Relaxed surfaces of Na2SO3 (P-3)

Miller indices refer to the conventional cell with roughly a = 5.4 Å, c = 6.0 Å. A slab's termination, or an adsorbate's site, needn't be the most stable one. Unless it was free, the lattice is the bulk crystal's, which may come from another functional.

A (0001) slab (16 Na, 24 O and 8 S atoms), relaxed in r2SCAN+rVV10:
48
Lattice="5.4258 0 0 0 9.3978 0 0 0 26.7886" pbc="T T F"
Na 0.032 0.023 7.425
S 2.697 7.796 8.301
S 0.051 3.173 8.391
O 4.912 1.758 8.691
O 4.147 8.109 8.733
O 1.889 9.059 8.663
O 4.55 4.122 9.145
O 1.339 3.228 9.201
O 2.221 6.749 9.297
Na 2.816 1.601 9.535
Na 5.367 6.244 9.551
Na 0.03 0.049 10.311
Na 2.698 4.687 10.259
Na 0.026 3.259 11.385
Na 2.696 7.706 11.437
O 3.605 0.507 11.685
O 1.296 1.248 11.823
O 3.102 2.876 11.825
O 4.144 5.826 11.803
O 0.299 7.658 11.764
O 1.097 5.368 11.854
S 2.69 1.518 12.4
S 0.031 6.304 12.43
Na 5.354 0.041 13.379
Na 2.785 4.658 13.41
S 0.023 3.181 14.389
S 2.682 7.793 14.359
O 1.616 8.728 14.935
O 5.036 1.823 14.963
O 1.417 3.451 14.966
O 2.414 6.438 15.025
O 3.995 8.271 14.986
O 4.534 4.192 15.103
Na 2.687 1.439 15.404
Na 0.017 6.391 15.351
Na 0.014 0.012 16.53
Na 2.683 4.65 16.477
Na 2.772 7.853 17.237
Na 5.323 3.098 17.254
O 0.492 7.348 17.491
O 3.588 0.577 17.643
O 1.373 1.471 17.588
O 3.227 2.941 18.098
O 0.824 5.038 18.125
O 3.992 5.988 18.056
S 2.662 1.526 18.398
S 0.016 6.301 18.488
Na 2.681 4.676 19.363

A (0001) slab (8 Na, 12 O and 4 S atoms), relaxed in r2SCAN+rVV10 with the first 10 atoms held:
24
Lattice="5.4258 0 0 -2.7129 4.6989 0 0 0 25.8213" pbc="T T F"
O 3.692 0.567 10.835
O 1.358 1.218 10.835
O 3.089 2.914 10.835
S 2.713 1.566 11.46
Na 0 0 12.427
S 0 3.133 13.394
O -0.376 1.785 14.019
O 1.355 3.481 14.019
O -0.979 4.132 14.019
Na 2.713 1.566 14.471
S 0 3.133 7.473
O -0.525 1.846 8.093
O 1.377 3.321 8.093
O -0.851 4.231 8.093
Na 2.713 1.566 8.319
Na 0 0 9.227
Na 0 3.133 10.239
Na 0 0 15.35
Na 0 3.133 16.154
O 3.635 0.505 16.92
O 1.333 1.299 16.92
O 3.172 2.895 16.92
S 2.713 1.566 17.541
Na 0 0 18.32

A (10-12) slab (20 Na, 30 O and 10 S atoms), relaxed in r2SCAN+rVV10:
60
Lattice="5.4258 0 0 0 11.1414 0 0 0 26.6807" pbc="T T F"
S 2.635 10.224 7.52
O 1.552 0.097 7.826
Na 5.248 4.447 7.777
O 2.918 4.82 7.818
Na 5.302 1.359 8.27
O 3.866 10.767 8.255
O 2.21 9.007 8.382
Na 2.808 6.95 8.464
O 1.392 3.193 8.83
O 3.824 2.948 9.058
S 2.68 3.972 9.079
Na 0.142 9.642 9.177
Na 2.652 0.916 9.881
O 4.571 7.554 9.895
S 0.085 6.352 9.958
O 1.429 6.915 10.393
O 0.313 0.922 10.531
Na 2.768 8.822 10.715
Na 0.012 3.173 10.846
O 5.026 5.52 11.14
O 4.061 10.563 11.436
O 0.992 9.999 11.587
S 0.005 0.029 11.729
Na 2.756 5.578 11.757
S 2.71 2.414 12.503
O 1.735 3.6 12.503
Na 0.022 8.025 12.452
O 4.069 3.046 12.832
O 3.088 8.025 12.927
Na 0 4.821 13.34
Na 2.713 10.392 13.34
O 2.338 1.618 13.753
O 1.357 6.597 13.848
Na 5.404 1.618 14.228
O 3.691 6.043 14.178
S 2.716 7.229 14.178
Na 2.67 4.065 14.924
S 5.421 9.614 14.952
O 4.434 10.785 15.093
O 1.365 10.221 15.244
O 0.4 4.123 15.54
Na 5.413 6.469 15.835
Na 2.657 0.821 15.965
O 5.113 8.721 16.15
O 3.996 2.728 16.288
S 5.341 3.29 16.723
O 0.855 2.089 16.785
Na 2.773 8.727 16.799
Na 5.284 0.001 17.504
S 2.745 5.671 17.601
O 1.602 6.694 17.623
O 4.034 6.45 17.851
Na 2.617 2.692 18.217
O 3.216 0.636 18.299
Na 0.124 8.284 18.411
O 1.56 10.017 18.426
O 2.508 4.823 18.863
Na 0.178 5.196 18.904
O 3.874 9.546 18.854
S 2.791 10.561 19.161

A (11-22) slab (24 Na, 36 O and 12 S atoms), relaxed in r2SCAN+rVV10:
72
Lattice="8.0778 0 0 0 9.3978 0 0 0 28.7575" pbc="T T F"
O 4.173 8.643 7.804
S 5.483 7.941 8.072
Na 4.591 1.32 8.772
O 5.098 6.706 8.921
O 6.16 8.873 9.135
Na 4.23 4.714 9.293
Na 0.16 0.232 9.433
O 5.835 3.209 9.542
O 2.325 0.718 9.669
S 7.308 3.147 9.948
Na 3.486 8.112 10.079
O 2.898 3.024 10.193
Na 6.548 6.488 10.697
S 2.614 1.665 10.829
O 7.374 1.914 10.865
O 7.503 4.34 10.913
O 3.989 1.178 11.338
Na 6.012 0.118 11.37
O 7.978 8.252 11.432
Na 1.742 4.582 11.472
O 3.939 5.44 11.5
Na 5.059 3.25 11.945
S 1.209 7.76 12.049
O 4.739 7.674 12.059
S 4.31 6.34 12.68
O 0.839 6.441 12.737
Na 0.412 1.416 12.812
O 5.618 5.755 13.221
O 1.497 8.722 13.202
Na 7.586 4.628 13.295
Na 3.768 0.037 13.413
O 1.42 3.408 13.51
O 6.104 0.477 13.629
O 6.29 2.868 14.037
S 2.854 3.186 14.014
Na 6.955 7.677 13.986
S 6.257 1.513 14.744
O 2.821 1.831 14.721
Na 2.156 6.42 14.771
O 3.007 4.221 15.128
O 7.691 1.291 15.248
Na 5.343 4.662 15.344
Na 1.525 0.071 15.463
O 3.493 8.342 15.537
O 7.614 5.375 15.556
Na 0.621 3.283 15.945
O 0.195 7.656 16.02
S 4.801 7.756 16.078
S 7.902 6.337 16.708
O 4.372 6.423 16.699
Na 4.052 1.449 16.813
Na 7.369 0.117 17.286
O 1.134 5.845 17.325
O 5.172 8.657 17.258
O 5.122 3.521 17.419
Na 3.099 4.581 17.388
O 1.608 0.359 17.845
O 1.737 2.785 17.893
S 6.497 3.034 17.929
Na 2.563 7.609 18.061
O 6.213 1.675 18.564
Na 5.625 5.984 18.679
S 1.803 1.552 18.81
O 6.786 3.98 19.089
O 3.276 1.49 19.216
Na 0.874 4.467 19.325
Na 4.881 9.383 19.465
O 2.951 5.224 19.623
O 4.013 7.39 19.836
Na 4.52 3.378 19.985
S 3.629 6.156 20.686
O 4.938 5.454 20.954

A (01-11) slab (24 Na, 36 O and 12 S atoms), relaxed in r2SCAN+rVV10 with the first 26 atoms held:
72
Lattice="8.0778 0 0 3.6445 10.2213 0 0 0 25.9072" pbc="T T F"
Na 5.861 0.79 11.106
Na 7.683 5.901 11.106
O 9.632 4.807 11.645
O 11.455 9.917 11.645
Na 8.386 2.77 11.752
Na 10.208 7.881 11.752
S 2.928 4.716 12.319
S 4.75 9.827 12.319
O 6.394 4.52 12.416
O 8.216 9.631 12.416
O 5.989 2.186 12.928
O 7.811 7.297 12.928
O 1.3 0.975 12.979
Na 3.644 1.581 12.954
O 3.122 6.086 12.979
Na 5.467 6.691 12.954
O 2.718 3.752 13.491
O 4.54 8.863 13.491
S 6.183 3.556 13.588
S 8.006 8.666 13.588
Na 6.981 0.391 14.155
Na 8.803 5.502 14.155
O 7.557 3.465 14.262
O 9.379 8.576 14.262
Na 1.428 2.371 14.801
Na 3.25 7.482 14.801
O 7.88 7.579 7.686
Na 6.43 9.271 7.673
O 6.098 3.478 7.928
Na 6.377 5.862 8.132
Na 4.83 1.624 8.338
S 9.084 8.106 8.468
S 7.432 3.105 8.569
O 4.781 8.24 8.78
O 8.689 9.568 8.839
O 2.973 3.088 8.9
O 2.292 0.751 9.032
O 4.221 5.894 9.168
Na 0.1 0.015 9.299
Na 1.982 5.14 9.26
O 7.804 4.357 9.373
O 7.031 2.051 9.644
O 9.037 7.365 9.813
S 2.533 2.017 9.873
S 4.437 7.226 9.876
Na 4.995 3.972 10.348
Na 6.965 9.11 10.533
O 3.834 1.701 10.644
O 5.765 7.037 10.63
O 3.346 1.236 15.277
O 5.278 6.571 15.263
Na 5.791 9.384 15.374
Na 4.116 4.301 15.559
S 4.674 1.046 16.031
S 6.578 6.255 16.034
O 8.153 0.907 16.094
O 10.158 6.221 16.263
O 9.385 3.915 16.534
Na 7.129 3.132 16.647
Na 9.011 8.258 16.609
O 4.89 2.378 16.74
O 6.819 7.522 16.875
O 6.138 5.184 17.007
O 4.33 0.032 17.127
O 4.067 8.925 17.068
S 9.757 5.167 17.338
S 8.105 0.167 17.439
Na 4.281 6.648 17.569
Na 2.734 2.41 17.775
O 3.013 4.794 17.979
O 1.232 0.693 18.221
Na 6.326 9.223 18.234
